Relaxed structures from a DFT study of interstitial Nb in Si (Fd-3m)

They can include metastable forms and reference structures, such as a clean host or a free molecule. Learned potentials proposed many of the starting structures, and made any amorphous part.

A periodic cell (NbSi256, charge +2, net moment 3 μB), relaxed in DD-r2SCAN (8.5% exact exchange):
257
Lattice="-10.8755 10.8755 10.8755 10.8755 -10.8755 10.8755 10.8755 10.8755 -10.8755" pbc="T T T"
Si 9.516 9.519 -9.515
Si 10.87 8.161 -8.152
Si 8.156 10.877 -8.156
Si 9.516 6.799 -6.794
Si 14.951 6.795 -6.796
Si 6.8 9.516 -6.797
Si 12.231 9.518 -6.795
Si 5.441 5.434 -5.433
Si 10.873 5.438 -5.437
Si 8.156 8.157 -5.436
Si 13.587 8.153 -5.441
Si 5.445 10.876 -5.437
Si 10.872 10.876 -5.437
Si 9.515 4.078 -4.078
Si 14.952 4.076 -4.078
Si 6.799 6.796 -4.079
Si 12.231 6.796 -4.078
Si 4.091 9.514 -4.079
Si 9.515 9.516 -4.078
Si 6.802 12.235 -4.078
Si 4.091 14.957 -4.078
Si 5.437 2.717 -2.719
Si 16.313 2.718 -2.72
Si 2.722 5.431 -2.715
Si 8.157 5.438 -2.719
Si 13.589 5.434 -2.723
Si 5.443 8.153 -2.715
Si 10.874 8.157 -2.72
Si 2.735 10.857 -2.7
Si 8.158 10.876 -2.719
Si 5.445 13.594 -2.719
Si 2.739 16.335 -2.735
Si 4.076 1.36 -1.362
Si 6.796 4.079 -1.363
Si 12.232 4.077 -1.362
Si 17.671 4.074 -1.359
Si 4.08 6.795 -1.36
Si 9.515 6.799 -1.362
Si 14.942 6.787 -1.354
Si 6.799 9.518 -1.361
Si 12.23 9.516 -1.359
Si 4.091 12.236 -1.357
Si 1.368 9.506 -1.349
Si 1.424 15.02 -1.293
Si 16.316 0.004 -0.004
Si 2.714 2.715 -0.004
Si 8.156 2.718 -0.008
Si 13.598 2.723 -0.006
Si 0.003 5.431 0.004
Si 5.439 5.436 -0.002
Si 10.879 5.442 -0.006
Si 2.727 8.148 0.009
Si 8.16 8.161 -0.004
Si 0.018 10.857 0.017
Si 5.444 10.872 0.004
Si 2.739 13.578 0.021
Si -0.017 16.335 0.021
Si 6.794 1.36 1.346
Si 12.237 1.359 1.346
Si 4.067 4.083 1.349
Si 9.515 4.081 1.346
Si 6.791 6.808 1.349
Si 4.075 -1.358 1.358
Si 1.356 1.36 1.358
Si 17.675 1.359 1.358
Si -1.361 4.076 1.361
Si 14.955 4.077 1.358
Si 1.357 6.795 1.362
Si 12.233 6.8 1.357
Si -1.361 9.514 1.374
Si 4.08 9.518 1.362
Si 9.515 9.519 1.358
Si 1.361 12.236 1.374
Si 6.799 12.236 1.361
Si -1.36 14.957 1.374
Si 4.088 14.959 1.37
Si 1.363 17.683 1.37
Si 16.315 -2.717 2.721
Si 2.711 -0.004 2.715
Si 8.137 -0.019 2.703
Si 13.615 0.017 2.698
Si -0.002 2.717 2.719
Si 5.416 2.703 2.698
Si 10.894 2.738 2.703
Si 16.319 2.723 2.715
Si -2.715 5.434 2.723
Si 2.715 5.436 2.721
Si 13.602 5.447 2.71
Si 8.172 5.459 2.698
Si 0.003 8.153 2.726
Si 5.439 8.159 2.721
Si 10.879 8.163 2.715
Si -2.719 10.876 2.727
Si 2.722 10.872 2.726
Si 8.157 10.876 2.719
Si -0.002 13.594 2.727
Si 5.441 13.59 2.723
Si -2.724 16.318 2.726
Si 2.716 16.311 2.722
Si 12.3 -1.425 4.013
Si 9.515 1.36 4.01
Si 6.731 4.144 4.013
Si 6.786 -1.369 4.069
Si -1.36 1.36 4.079
Si 4.063 1.36 4.076
Si 14.967 1.359 4.076
Si -4.076 4.077 4.08
Si 1.354 4.079 4.078
Si 12.244 4.088 4.069
Si -1.361 6.796 4.081
Si 4.067 6.808 4.074
Si 9.515 6.811 4.076
Si -4.08 9.516 4.083
Si 1.357 9.518 4.082
Si 6.796 9.52 4.078
Si -1.36 12.235 4.084
Si 4.079 12.236 4.081
Si -4.078 14.952 4.082
Si 1.359 14.954 4.083
Si 6.798 14.951 4.08
Si 8.137 -2.735 5.419
Si 10.954 -0.079 5.359
Si 5.42 -0.019 5.419
Si -2.717 2.719 5.438
Si 2.71 2.718 5.439
Si 13.61 2.738 5.419
Si 8.077 2.798 5.359
Si -5.432 5.442 5.434
Si -0.002 5.438 5.44
Si 10.894 5.455 5.419
Si -2.718 8.157 5.439
Si 2.714 8.161 5.442
Si 8.156 8.165 5.439
Si -5.438 10.877 5.439
Si -0.001 10.876 5.441
Si 5.437 10.876 5.44
Si -2.72 13.594 5.441
Si 2.718 13.593 5.439
Si 8.156 13.592 5.438
Si 5.433 16.307 5.434
Si 13.615 -2.74 5.455
Si 5.416 5.459 5.454
Si 6.794 -4.092 6.798
Si 12.237 -4.092 6.797
Si 4.063 -1.362 6.798
Si 9.515 -1.428 6.797
Si 1.353 1.36 6.797
Si 6.728 1.36 6.797
Nb 9.515 1.359 6.797
Si 12.303 1.36 6.797
Si -1.36 4.078 6.797
Si 4.064 4.081 6.797
Si 9.515 4.147 6.797
Si -4.076 6.799 6.798
Si 1.356 6.799 6.797
Si 6.794 6.811 6.797
Si 12.237 6.811 6.798
Si -6.797 9.519 6.798
Si -1.36 9.516 6.797
Si 4.076 9.519 6.797
Si 9.515 9.522 6.797
Si -4.079 12.235 6.797
Si 1.358 12.235 6.797
Si 6.796 12.235 6.797
Si -6.797 14.951 6.797
Si 5.416 -2.74 8.14
Si 8.156 -5.446 8.156
Si 10.894 -2.735 8.176
Si 8.077 -0.079 8.236
Si 2.71 0.001 8.156
Si -0.004 2.719 8.157
Si 5.42 2.738 8.176
Si 10.954 2.798 8.236
Si -2.719 5.438 8.155
Si 2.711 5.442 8.161
Si 8.137 5.454 8.176
Si -5.435 8.161 8.153
Si -0.003 8.157 8.156
Si 5.433 8.163 8.161
Si 10.874 8.165 8.156
Si -2.72 10.876 8.154
Si 2.718 10.877 8.156
Si 8.156 10.878 8.157
Si -0.001 13.594 8.154
Si 9.515 -9.516 9.516
Si 12.232 -6.8 9.515
Si 9.515 -4.092 9.519
Si -1.36 1.36 9.516
Si 4.064 1.359 9.519
Si -4.075 4.079 9.517
Si 1.355 4.077 9.515
Si 6.786 4.088 9.526
Si -6.788 6.808 9.521
Si -1.36 6.796 9.513
Si 4.075 6.8 9.515
Si 9.516 6.811 9.519
Si -9.517 9.52 9.517
Si -4.078 9.518 9.513
Si 1.359 9.516 9.512
Si 6.798 9.519 9.515
Si -1.36 12.235 9.51
Si 4.079 12.235 9.513
Si 6.73 -1.425 9.582
Si 9.515 1.36 9.585
Si 10.873 -10.875 10.875
Si 8.157 -8.157 10.875
Si 5.439 -5.44 10.874
Si 2.716 -2.717 10.874
Si 8.172 -2.74 10.897
Si -0.002 0.002 10.875
Si 5.416 0.017 10.897
Si -2.719 2.717 10.875
Si 2.711 2.723 10.88
Si 8.137 2.738 10.892
Si -5.436 5.436 10.874
Si -0.005 5.434 10.872
Si 5.428 5.447 10.885
Si -8.16 8.159 10.874
Si -2.724 8.153 10.869
Si 2.716 8.159 10.873
Si 8.152 8.163 10.88
Si -5.443 10.872 10.869
Si -0.002 10.876 10.868
Si 6.791 -4.089 12.246
Si 4.067 -1.364 12.246
Si 1.356 1.359 12.236
Si 6.794 1.359 12.249
Si -1.36 4.076 12.234
Si 4.075 4.077 12.237
Si -4.078 6.795 12.233
Si 1.363 6.787 12.225
Si 6.798 6.8 12.237
Si -1.36 9.514 12.221
Si 4.088 9.511 12.225
Si 5.439 -2.717 13.597
Si 2.714 0.005 13.599
Si -0.003 2.718 13.595
Si 5.433 2.723 13.601
Si -2.724 5.431 13.59
Si 2.716 5.435 13.597
Si -5.448 8.148 13.586
Si -0.017 8.136 13.574
Si 4.088 6.787 14.949
Si 4.08 -4.076 14.955
Si 1.357 -1.356 14.956
Si -1.36 1.36 14.954
Si 4.076 1.359 14.957
Si 1.359 4.074 14.954
Si -1.36 6.783 14.951
Si 2.722 -2.712 16.31
Si -0.001 0.003 16.314
Si 2.718 2.718 16.315
Si -0.002 5.43 16.314
Si 1.358 1.36 17.673
Si -1.36 4.073 17.673
Si 2.718 0.001 19.031
Si -0.001 2.716 19.032

A periodic cell (NbSi256, charge +1, net moment 2 μB), relaxed in DD-r2SCAN (8.5% exact exchange):
257
Lattice="-10.8755 10.8755 10.8755 10.8755 -10.8755 10.8755 10.8755 10.8755 -10.8755" pbc="T T T"
Si 9.514 9.517 -9.516
Si 10.871 8.16 -8.153
Si 8.156 10.876 -8.156
Si 9.515 6.8 -6.792
Si 14.951 6.795 -6.796
Si 6.798 9.517 -6.796
Si 5.441 5.434 -5.433
Si 10.872 5.436 -5.437
Si 8.156 8.158 -5.434
Si 13.586 8.151 -5.44
Si 5.44 10.876 -5.436
Si 10.873 10.875 -5.436
Si 9.514 4.077 -4.077
Si 6.797 6.797 -4.077
Si 12.23 6.794 -4.078
Si 4.083 9.518 -4.075
Si 9.515 9.517 -4.077
Si 6.799 12.237 -4.079
Si 4.087 14.954 -4.081
Si 5.439 2.716 -2.718
Si 10.876 2.72 -2.72
Si 16.313 2.718 -2.719
Si 2.725 5.43 -2.716
Si 8.157 5.437 -2.718
Si 13.593 5.437 -2.722
Si 5.439 8.155 -2.716
Si 10.874 8.157 -2.719
Si 2.717 10.867 -2.71
Si 8.157 10.877 -2.72
Si 5.44 13.593 -2.719
Si 2.742 16.337 -2.736
Si 4.078 1.358 -1.36
Si 9.517 1.361 -1.362
Si 14.954 1.359 -1.36
Si 1.358 4.076 -1.36
Si 6.797 4.077 -1.36
Si 12.235 4.079 -1.362
Si 17.672 4.076 -1.359
Si 4.079 6.795 -1.359
Si 9.515 6.798 -1.36
Si 14.949 6.793 -1.357
Si 1.366 9.507 -1.35
Si 6.798 9.52 -1.363
Si 12.232 9.516 -1.359
Si 4.083 12.232 -1.361
Si 1.422 15.017 -1.309
Si 10.874 0.001 -0.002
Si 21.747 -0.001 -0.001
Si 2.715 2.715 -0.003
Si 8.157 2.717 -0.002
Si 13.596 2.722 -0.004
Si 0.002 5.43 0.006
Si 5.439 5.436 -0.001
Si 10.878 5.44 -0.004
Si 2.724 8.15 0.007
Si 8.159 8.163 -0.006
Si 0.018 10.855 0.021
Si 5.439 10.873 0.002
Si 2.735 13.581 0.016
Si 8.156 13.591 -0.001
Si -0.014 16.33 0.016
Si 6.794 6.809 1.348
Si 4.075 -1.359 1.358
Si 1.354 1.359 1.357
Si 6.798 1.357 1.354
Si 12.234 1.363 1.351
Si 17.674 1.359 1.359
Si -1.36 4.074 1.363
Si 4.07 4.081 1.352
Si 9.519 4.078 1.351
Si 14.955 4.079 1.358
Si 1.358 6.795 1.362
Si 12.235 6.799 1.358
Si -1.358 9.51 1.373
Si 4.079 9.516 1.362
Si 9.515 9.517 1.359
Si 1.363 12.232 1.372
Si 6.797 12.234 1.36
Si -1.363 14.958 1.372
Si 4.085 14.956 1.368
Si 1.361 17.68 1.368
Si 16.314 -2.717 2.721
Si 2.711 -0.002 2.713
Si 8.148 -0.008 2.721
Si 13.618 0.018 2.695
Si -0.001 2.716 2.721
Si 5.421 2.705 2.703
Si 10.886 2.73 2.716
Si 16.317 2.722 2.717
Si -2.716 5.437 2.72
Si 2.717 5.435 2.722
Si 13.599 5.443 2.714
Si 8.174 5.462 2.695
Si 0.002 8.151 2.728
Si 5.439 8.158 2.721
Si 10.879 8.161 2.717
Si -2.719 10.876 2.724
Si 2.725 10.874 2.727
Si 8.157 10.875 2.72
Si -0.002 13.593 2.723
Si 5.441 13.59 2.723
Si -2.721 16.32 2.727
Si 2.716 16.311 2.721
Si 12.298 -1.409 4.015
Si 9.521 1.365 4.049
Si 6.747 4.142 4.015
Si 1.356 -1.358 4.079
Si 6.788 -1.368 4.072
Si -1.36 1.358 4.08
Si 4.066 1.356 4.075
Si 14.962 1.363 4.079
Si -4.076 4.079 4.078
Si 1.357 4.077 4.08
Si 12.241 4.085 4.072
Si -1.36 6.794 4.083
Si 4.07 6.805 4.076
Si 9.519 6.806 4.079
Si -4.079 9.516 4.081
Si 1.358 9.518 4.081
Si 6.797 9.517 4.08
Si -1.36 12.235 4.082
Si 4.081 12.234 4.083
Si -4.077 14.953 4.081
Si 1.358 14.953 4.081
Si 10.874 -5.441 5.439
Si 8.136 -2.739 5.419
Si 10.934 -0.117 5.38
Si 5.417 -0.021 5.419
Si -2.718 2.72 5.437
Si 2.715 2.718 5.439
Si 13.597 2.73 5.427
Si 8.039 2.777 5.38
Si -5.434 5.44 5.435
Si -0.001 5.436 5.441
Si 10.886 5.441 5.427
Si -2.719 8.157 5.439
Si 2.715 8.16 5.442
Si 8.157 8.16 5.44
Si -5.438 10.876 5.439
Si -0.001 10.875 5.44
Si 5.439 10.875 5.441
Si -2.72 13.594 5.44
Si 2.716 13.592 5.439
Si 8.156 13.593 5.439
Si 5.432 16.305 5.435
Si 13.61 -2.735 5.452
Si 5.421 5.454 5.452
Si 6.791 -4.091 6.795
Si 12.239 -4.09 6.801
Si 9.532 -1.451 6.781
Si 4.065 -1.365 6.795
Si 1.355 1.359 6.798
Si 6.705 1.376 6.781
Nb 9.514 1.358 6.799
Si 12.264 1.365 6.792
Si -1.36 4.077 6.799
Si 4.066 4.083 6.801
Si 9.521 4.108 6.792
Si -4.078 6.798 6.798
Si 1.354 6.8 6.798
Si 6.798 6.803 6.8
Si 12.234 6.806 6.795
Si -6.797 9.517 6.798
Si -1.361 9.517 6.798
Si 4.078 9.517 6.799
Si 9.517 9.519 6.796
Si -4.078 12.234 6.798
Si 1.358 12.234 6.798
Si 6.797 12.235 6.799
Si -6.795 14.949 6.798
Si 4.075 14.95 6.797
Si 5.425 -2.731 8.144
Si 10.874 -8.158 8.157
Si 8.157 -5.442 8.156
Si 10.894 -2.739 8.178
Si 8.104 -0.052 8.21
Si 2.714 0.001 8.156
Si -0.002 2.718 8.157
Si 5.417 2.738 8.178
Si -2.72 5.437 8.156
Si 2.711 5.444 8.159
Si 8.148 5.436 8.165
Si -5.432 8.163 8.154
Si -0.004 8.158 8.158
Si 5.436 8.159 8.16
Si 10.874 8.16 8.156
Si -8.158 10.875 8.156
Si -2.718 10.877 8.156
Si 2.718 10.876 8.157
Si 8.158 10.877 8.155
Si 10.934 2.777 8.275
Si 9.514 -9.516 9.516
Si 9.518 -4.091 9.522
Si -1.36 1.358 9.516
Si 4.065 1.362 9.522
Si -4.078 4.077 9.516
Si 1.356 4.078 9.515
Si 6.788 4.085 9.525
Si -6.786 6.809 9.519
Si -1.361 6.797 9.516
Si 4.075 6.799 9.516
Si 9.513 6.803 9.515
Si -9.518 9.517 9.516
Si -4.075 9.52 9.515
Si 1.358 9.517 9.515
Si 6.8 9.517 9.513
Si 6.759 -1.397 9.554
Si 9.532 1.376 9.608
Si 8.157 -8.157 10.876
Si 5.439 -5.439 10.874
Si 2.717 -2.717 10.874
Si 8.17 -2.731 10.888
Si -0.001 0.001 10.876
Si 5.425 0.013 10.888
Si 2.71 2.722 10.881
Si 8.136 2.738 10.896
Si -5.437 5.436 10.874
Si -0.005 5.434 10.872
Si 5.431 5.444 10.882
Si -8.159 8.158 10.874
Si -2.722 8.155 10.874
Si 2.717 8.159 10.874
Si 8.154 8.159 10.877
Si -5.44 10.873 10.874
Si 5.444 10.878 10.869
Si 6.794 -4.083 12.24
Si 4.073 -1.362 12.24
Si 1.355 1.36 12.238
Si 6.791 1.362 12.248
Si -1.361 4.074 12.232
Si 4.075 4.078 12.238
Si -4.079 6.795 12.234
Si 1.361 6.789 12.228
Si 6.797 6.799 12.238
Si -1.363 9.518 12.23
Si 4.09 9.514 12.223
Si 5.439 -2.717 13.596
Si 2.717 0.003 13.596
Si -0.003 2.718 13.597
Si 5.432 2.722 13.603
Si -2.721 5.43 13.589
Si 2.716 5.436 13.597
Si -0.014 8.141 13.579
Si -5.445 8.15 13.589
Si 4.079 -4.077 14.954
Si 1.36 -1.357 14.953
Si -1.361 1.359 14.955
Si 4.075 1.36 14.958
Si -4.077 4.076 14.955
Si 1.358 4.076 14.956
Si -1.363 6.785 14.95
Si 4.085 6.789 14.952
Si 2.721 -2.715 16.31
Si 0.001 0.001 16.313
Si 2.716 2.718 16.316
Si 1.358 1.359 17.674
Si -1.36 4.075 17.673

A periodic cell (NbSi256, net moment 1 μB), relaxed in DD-r2SCAN (8.5% exact exchange):
257
Lattice="-10.8755 10.8755 10.8755 10.8755 -10.8755 10.8755 10.8755 10.8755 -10.8755" pbc="T T T"
Si 9.51 6.804 -6.792
Si 6.803 9.51 -6.792
Si 5.436 5.437 -5.436
Si 13.624 8.111 -5.408
Si 8.153 8.154 -5.431
Si 8.111 13.624 -5.408
Si 4.077 4.077 -4.078
Si 9.512 4.076 -4.078
Si 14.952 4.078 -4.079
Si 6.795 6.795 -4.075
Si 12.219 6.783 -4.065
Si 4.076 9.513 -4.078
Si 9.502 9.503 -4.063
Si 6.782 12.22 -4.065
Si 4.078 14.953 -4.079
Si 10.873 2.719 -2.719
Si 16.312 2.72 -2.72
Si 8.155 5.436 -2.717
Si 13.594 5.433 -2.713
Si 5.436 8.156 -2.717
Si 10.869 8.153 -2.709
Si 2.718 10.874 -2.719
Si 8.152 10.87 -2.709
Si 5.432 13.594 -2.713
Si 2.72 16.312 -2.72
Si 9.516 1.359 -1.359
Si 14.952 1.361 -1.362
Si 6.797 4.077 -1.357
Si 12.232 4.075 -1.356
Si 4.076 6.797 -1.357
Si 9.514 6.792 -1.352
Si 1.359 9.516 -1.359
Si 6.791 9.514 -1.352
Si 4.075 12.233 -1.356
Si 1.36 14.952 -1.362
Si 10.875 0.001 0.002
Si 16.31 0.006 0.002
Si 2.748 2.749 -0.045
Si 8.156 2.718 0.002
Si 13.593 2.718 0
Si 5.438 5.439 0.001
Si 10.874 5.435 0.004
Si 2.717 8.156 0.002
Si 8.154 8.154 0.003
Si 0.001 10.876 0.002
Si 5.434 10.875 0.004
Si 10.873 10.874 0.001
Si 2.717 13.593 0
Si 0.006 16.311 0.002
Si 1.434 1.435 1.343
Si 14.956 -1.357 1.362
Si 6.796 1.359 1.361
Si 12.235 1.36 1.361
Si 17.678 1.364 1.354
Si 4.083 4.083 1.37
Si 9.516 4.077 1.363
Si 14.951 4.079 1.356
Si 1.358 6.797 1.361
Si 6.797 6.797 1.363
Si 12.234 6.798 1.36
Si 4.076 9.516 1.363
Si 9.514 9.515 1.36
Si 1.359 12.235 1.361
Si 6.797 12.235 1.36
Si -1.358 14.956 1.362
Si 4.078 14.952 1.357
Si 1.364 17.679 1.354
Si 10.875 -2.717 2.72
Si 16.31 -2.717 2.725
Nb 0.001 0.001 2.72
Si 2.804 0.002 2.722
Si 8.157 -0.002 2.717
Si 13.594 0 2.719
Si 19.01 -0.024 2.695
Si 5.445 2.724 2.725
Si 10.876 2.718 2.72
Si 16.31 2.717 2.712
Si 0.002 2.805 2.721
Si 2.723 5.446 2.725
Si 8.161 5.442 2.721
Si 13.594 5.438 2.717
Si -0.002 8.158 2.717
Si 5.441 8.161 2.721
Si 10.876 8.158 2.719
Si -2.718 10.876 2.72
Si 2.717 10.876 2.72
Si 8.158 10.877 2.719
Si 0 13.594 2.719
Si 5.437 13.594 2.717
Si -2.718 16.311 2.725
Si 2.716 16.311 2.712
Si -0.024 19.011 2.695
Si 9.516 -4.078 4.078
Si 14.952 -4.081 4.08
Si 6.796 -1.358 4.078
Si 12.235 -1.358 4.079
Si 4.093 1.377 4.096
Si 9.516 1.357 4.076
Si 14.955 1.358 4.077
Si 1.377 4.094 4.096
Si 6.804 4.084 4.08
Si 12.236 4.078 4.077
Si -1.358 6.797 4.078
Si 4.084 6.804 4.08
Si 9.519 6.8 4.08
Si -4.078 9.516 4.078
Si 1.356 9.517 4.076
Si 6.8 9.52 4.08
Si -1.359 12.235 4.079
Si 4.077 12.236 4.077
Si -4.081 14.952 4.08
Si 1.358 14.956 4.077
Si 1.434 -1.376 4.154
Si -1.377 1.435 4.154
Si 10.873 -5.438 5.438
Si 8.156 -2.717 5.437
Si 13.593 -2.719 5.437
Si 5.445 0.006 5.443
Si 10.876 0.001 5.437
Si 16.31 -0.007 5.436
Si 2.729 2.729 5.448
Si 8.158 2.715 5.434
Si 13.596 2.718 5.437
Si 0.005 5.446 5.443
Si 5.441 5.441 5.438
Si 10.877 5.436 5.437
Si -2.717 8.156 5.437
Si 2.715 8.158 5.434
Si 8.159 8.16 5.439
Si 13.593 8.156 5.437
Si -5.438 10.874 5.438
Si 0.001 10.876 5.437
Si 5.436 10.878 5.437
Si -2.72 13.593 5.437
Si 2.717 13.596 5.437
Si 8.156 13.593 5.437
Si -0.007 16.311 5.436
Si 0.002 0.002 5.524
Si 9.513 -6.797 6.795
Si 6.797 -4.076 6.796
Si 12.232 -4.075 6.794
Si 9.516 -1.356 6.796
Si 4.083 -1.349 6.802
Si 1.377 1.377 6.812
Si 6.804 1.361 6.803
Si 12.236 1.358 6.797
Si -1.35 4.083 6.802
Si 4.084 4.085 6.804
Si 9.518 4.071 6.79
Si -4.077 6.797 6.796
Si 1.36 6.804 6.803
Si 6.799 6.8 6.796
Si 12.236 6.795 6.796
Si -6.797 9.513 6.795
Si -1.357 9.516 6.796
Si 4.071 9.519 6.79
Si 9.518 9.518 6.8
Si -4.076 12.233 6.794
Si 1.358 12.236 6.797
Si 6.794 12.236 6.796
Si 8.156 5.427 8.146
Si 5.426 8.157 8.146
Si 8.155 -5.436 8.155
Si 13.594 -5.432 8.152
Si 5.438 -2.718 8.158
Si 10.874 -2.715 8.154
Si 2.723 0.006 8.165
Si 8.161 0.002 8.161
Si 0.006 2.724 8.165
Si 5.441 2.719 8.16
Si 10.877 2.718 8.155
Si -2.719 5.439 8.158
Si 2.719 5.441 8.16
Si -5.436 8.156 8.155
Si 0.002 8.161 8.161
Si 10.881 8.158 8.154
Si -2.715 10.875 8.154
Si 2.717 10.878 8.155
Si 8.157 10.881 8.154
Si -5.433 13.594 8.152
Si 9.509 -9.511 9.522
Si 6.795 -6.794 9.514
Si 12.219 -6.784 9.502
Si 4.076 -4.076 9.516
Si 9.514 -4.071 9.511
Si 1.358 -1.358 9.516
Si 6.797 -1.356 9.516
Si -1.358 1.359 9.516
Si 4.084 1.361 9.523
Si 9.519 1.361 9.519
Si -4.077 4.077 9.516
Si 1.36 4.084 9.523
Si 6.799 4.077 9.519
Si -6.794 6.795 9.514
Si -1.356 6.797 9.516
Si 4.077 6.8 9.519
Si 9.528 6.777 9.496
Si -9.512 9.51 9.522
Si -4.071 9.514 9.511
Si 1.36 9.52 9.519
Si 6.777 9.529 9.496
Si -6.784 12.22 9.502
Si 8.093 8.093 10.813
Si 8.153 -8.15 10.873
Si 5.436 -5.436 10.875
Si 10.869 -5.428 10.872
Si 2.717 -2.717 10.875
Si 8.154 -2.716 10.873
Si 5.441 0.002 10.88
Si -2.717 2.718 10.875
Si 2.715 2.715 10.877
Si 8.159 2.72 10.879
Si -5.436 5.436 10.875
Si 0.002 5.442 10.88
Si 5.426 5.427 10.876
Si -8.15 8.154 10.873
Si -2.716 8.154 10.873
Si 2.72 8.16 10.879
Si -5.428 10.87 10.872
Si 10.851 10.852 10.854
Si 9.424 9.425 12.144
Si 9.502 -6.782 12.222
Si 6.791 -4.071 12.233
Si 4.076 -1.356 12.235
Si 9.514 -1.359 12.234
Si 1.356 1.357 12.236
Si 6.8 1.361 12.239
Si -1.357 4.077 12.235
Si 4.071 4.071 12.238
Si -4.071 6.792 12.233
Si 1.36 6.8 12.239
Si 6.777 6.777 12.248
Si -6.782 9.503 12.222
Si -1.359 9.515 12.234
Si 8.152 -5.428 13.589
Si 5.434 -2.715 13.594
Si 2.717 0.001 13.595
Si 0.001 2.718 13.595
Si 5.436 2.718 13.597
Si -2.715 5.435 13.594
Si 2.717 5.436 13.597
Si -5.428 8.153 13.589
Si 6.782 -6.784 14.939
Si -6.784 6.783 14.939
Si 4.075 -4.075 14.952
Si 1.359 -1.358 14.954
Si -1.359 1.36 14.954
Si 4.077 1.358 14.955
Si -4.076 4.075 14.952
Si 1.358 4.078 14.955
Si 5.432 -5.432 16.313
Si 0 0 16.313
Si 2.717 2.718 16.315
Si -5.433 5.433 16.313
Si 1.358 1.358 17.675
Si 2.716 -0.007 19.029
Si -0.007 2.717 19.029
